Relaxed structures: Fd-3m Si(100) on P4/nmm BiOCl(001)

1 cell of Si(100) on 1 of BiOCl(001), with [01-1] along [100]; the film is strained by +1.4% and +1.4% in the plane and −1.1% along its normal. The learned potential PET-MAD placed the film on the substrate, for up to three pairs of terminations. DFT then relaxed up to 6 Å on each side of the interface, with the rest of the substrate held and the rest of the film rigid, and the same atoms of each slab alone.

The interface (Bi6Cl6H2O6Si17), relaxed in r2SCAN+rVV10:
37
Lattice="3.8929 0 0 0 3.8929 0 0 0 60.48" pbc="T T F"
Cl 1.946 0.005 7.878
Bi 3.888 1.946 9.254
O 3.892 0.004 10.508
O 1.945 1.949 10.507
Bi 1.944 0.005 11.757
Cl 0 1.946 13.096
Cl 1.946 0 15.271
Bi 0 1.946 16.601
O 0 0 17.859
O 1.946 1.946 17.859
Bi 1.946 0 19.118
Cl 0 1.946 20.448
Cl 1.946 0 22.623
Bi 0.003 1.969 23.946
O 0.003 0.017 25.198
O 1.949 1.97 25.203
Bi 1.951 0.024 26.445
Cl 0.006 1.99 27.769
Si 3.82 0.761 30.09
Si 1.876 1.615 31.178
Si 1.885 3.539 32.566
Si 3.831 3.545 33.921
Si 3.831 1.6 35.272
Si 1.885 1.6 36.614
Si 1.885 3.546 37.956
Si 3.831 3.546 39.298
Si 3.831 1.6 40.64
Si 1.885 1.6 41.982
Si 1.885 3.546 43.324
Si 3.831 3.546 44.666
Si 3.831 1.6 46.008
Si 1.885 1.602 47.345
Si 1.913 3.549 48.687
Si 3.863 3.554 50.029
Si 3.544 1.608 51.305
H 2.08 1.611 51.547
H 0.238 1.607 52.668

The strained slab of Fd-3m Si(100) alone (H2Si17), relaxed in r2SCAN+rVV10:
19
Lattice="3.8929 0 0 0 3.8929 0 0 0 35.84" pbc="T T F"
Si 3.838 2.252 6.59
Si 1.892 1.65 7.794
Si 1.894 3.605 9.165
Si 3.84 3.591 10.522
Si 3.842 1.641 11.89
Si 1.896 1.641 13.232
Si 1.896 3.588 14.574
Si 3.842 3.588 15.916
Si 3.842 1.641 17.259
Si 1.896 1.641 18.601
Si 1.896 3.588 19.943
Si 3.842 3.588 21.285
Si 3.842 1.641 22.627
Si 1.896 1.643 23.964
Si 1.923 3.59 25.305
Si 3.874 3.596 26.647
Si 3.555 1.65 27.924
H 2.09 1.653 28.165
H 0.249 1.648 29.287
